Relaxed structures: V6RuCo

In V6RuCo, every Ru atom was replaced by Mn, Cu or Os. Each began in the structure of V6RuCo, and the atoms and the lattice relaxed within its symmetry.

V6RuCo (Pm-3), relaxed in BEEF-vdW (VASP):
{"group": "Pm-3", "cell": {"a": 4.72}, "sites": [["Co", "1a", 0, 0, 0], ["Ru", "1b", 0.5, 0.5, 0.5], ["V", "6f", 0, 0.5, 0.2472]]}

V6MnCo (Pm-3), relaxed in PBEsol (Quantum ESPRESSO):
{"group": "Pm-3", "cell": {"a": 4.598}, "sites": [["Co", "1a", 0, 0, 0], ["Mn", "1b", 0.5, 0.5, 0.5], ["V", "6f", 0, 0.5, 0.2512]]}

V6MnCo (Pm-3), relaxed in BEEF-vdW (VASP):
{"group": "Pm-3", "cell": {"a": 4.662}, "sites": [["Co", "1a", 0, 0, 0], ["Mn", "1b", 0.5, 0.5, 0.5], ["V", "6f", 0, 0.5, 0.2512]]}

V6CuCo (Pm-3), relaxed in PBEsol (Quantum ESPRESSO):
{"group": "Pm-3", "cell": {"a": 4.614}, "sites": [["Co", "1a", 0, 0, 0], ["Cu", "1b", 0.5, 0.5, 0.5], ["V", "6f", 0, 0.5, 0.246]]}

V6CuCo (Pm-3), relaxed in BEEF-vdW (VASP):
{"group": "Pm-3", "cell": {"a": 4.684}, "sites": [["Co", "1a", 0, 0, 0], ["Cu", "1b", 0.5, 0.5, 0.5], ["V", "6f", 0, 0.5, 0.2464]]}

V6OsCo (Pm-3), relaxed in PBEsol (Quantum ESPRESSO):
{"group": "Pm-3", "cell": {"a": 4.666}, "sites": [["Co", "1a", 0, 0, 0], ["Os", "1b", 0.5, 0.5, 0.5], ["V", "6f", 0, 0.5, 0.2468]]}

V6OsCo (Pm-3), relaxed in BEEF-vdW (VASP):
{"group": "Pm-3", "cell": {"a": 4.727}, "sites": [["Co", "1a", 0, 0, 0], ["Os", "1b", 0.5, 0.5, 0.5], ["V", "6f", 0, 0.5, 0.2472]]}
